Relaxed structures: In0.5Ga0.5As/In0.75Al0.25P on In0.25Al0.75As(001)

Each layer is strained to the substrate's lattice, and an alloy is one quasirandom cell.

Bulk In0.75Al0.25P, strained in its (001) plane (4 Al, 12 In and 16 P atoms), relaxed in r2SCAN+rVV10:
32
Lattice="8.1614 0 0 0 8.1614 0 0 0 11.5525" pbc="T T T"
In 4.096 0.021 0.693
In 8.145 0.023 0.686
Al 4.098 4.063 0.701
In 8.146 4.06 0.69
P 2.152 4.068 2.074
P 6.01 4.08 2.101
P 2.049 0.007 2.164
P 6.113 0 2.191
In 2.1 2.06 3.633
In 6.063 2.061 3.639
In 2.102 6.098 3.638
In 6.066 6.099 3.643
P 0.001 2.05 5.029
P 8.156 6.112 5.057
P 4.081 2.041 5.236
P 4.097 6.12 5.262
Al 4.097 0.017 6.536
In 8.139 0.017 6.53
Al 4.098 4.064 6.529
In 8.139 4.065 6.527
P 2.148 0.001 7.879
P 6.016 3.979 7.942
P 2.14 4.08 7.851
P 6.005 0.101 7.969
In 2.091 2.057 9.362
Al 6.068 2.058 9.359
In 2.096 6.104 9.358
In 6.068 6.105 9.355
P 8.06 2.042 10.683
P 4.184 2.144 10.828
P 0.002 6.122 10.773
P 4.083 6.019 10.92

A superlattice of the two layers (5 Al, 24 As, 12 Ga, 31 In and 24 P atoms), relaxed in r2SCAN:
96
Lattice="8.1614 0 0 0 8.1614 0 0 0 35.2191" pbc="T T T"
Ga 4.091 4.1 0.735
Ga 8.145 4.105 0.726
Ga 4.095 8.136 0.741
In 8.143 8.145 0.74
As 2.036 4.085 2.07
As 6.118 4.161 2.141
As 2.147 0.003 2.181
As 6.011 8.073 2.254
In 2.085 2.084 3.72
In 6.085 2.074 3.715
In 2.074 6.086 3.716
Ga 6.079 6.08 3.67
As 8.041 6.118 5.114
As 4.197 6.015 5.238
As 0.003 2.034 5.251
As 4.087 2.149 5.374
Ga 4.125 4.125 6.789
In 8.123 4.121 6.777
In 4.12 8.122 6.784
In 8.114 8.113 6.782
As 2.144 4.19 8.213
As 6.021 4.086 8.332
As 2.037 8.051 8.327
As 6.117 0.005 8.446
In 2.074 2.074 9.748
Ga 2.079 6.084 9.747
Ga 6.083 2.079 9.767
Ga 6.091 6.092 9.756
As 0.003 6.022 11.077
As 8.057 2.144 11.187
As 4.087 6.118 11.186
As 4.184 2.037 11.296
Ga 4.114 4.114 12.617
Ga 8.122 4.121 12.603
Ga 4.123 8.122 12.631
In 8.126 8.127 12.624
As 2.034 4.088 13.918
As 6.121 4.19 14.05
As 2.148 8.16 14.038
As 6.019 8.049 14.169
In 2.082 2.085 15.572
In 6.088 2.077 15.589
In 2.074 6.082 15.584
Ga 6.083 6.078 15.614
As 8.072 6.116 17.031
As 0.011 2.037 17.121
As 4.166 5.995 17.136
As 4.078 2.164 17.227
In 4.09 8.136 18.627
Al 4.094 4.103 18.689
In 8.152 4.104 18.682
In 8.15 8.132 18.678
P 2.155 4.116 20.062
P 6.008 4.09 20.078
P 2.064 8.128 20.135
P 6.096 8.151 20.15
In 2.105 2.056 21.57
In 6.059 2.056 21.594
In 6.061 6.104 21.623
In 2.107 6.105 21.654
P 0.005 2.05 22.975
P 8.147 6.114 23.038
P 4.077 2.041 23.189
P 4.106 6.121 23.251
Al 4.097 0.024 24.499
In 8.137 0.026 24.49
Al 4.098 4.058 24.493
In 8.137 4.058 24.489
P 2.148 0.003 25.833
P 2.141 4.078 25.809
P 6.004 0.105 25.925
P 6.013 3.975 25.902
In 2.095 2.054 27.315
Al 6.066 2.055 27.311
In 2.1 6.108 27.31
In 6.065 6.108 27.308
P 8.06 2.039 28.618
P 0.003 6.126 28.717
P 4.186 2.134 28.779
P 4.082 6.029 28.879
In 4.097 0.027 30.221
In 8.145 0.029 30.177
Al 4.097 4.056 30.187
In 8.146 4.055 30.167
P 2.147 4.044 31.544
P 6.014 4.07 31.57
P 2.028 0.03 31.677
P 6.134 0.008 31.705
In 6.092 2.082 33.14
In 2.073 6.078 33.078
In 6.092 6.078 33.112
In 2.074 2.08 33.163
P 8.148 2.154 34.608
P 0.008 6.01 34.552
P 4.101 2.04 34.707
P 4.074 6.117 34.651
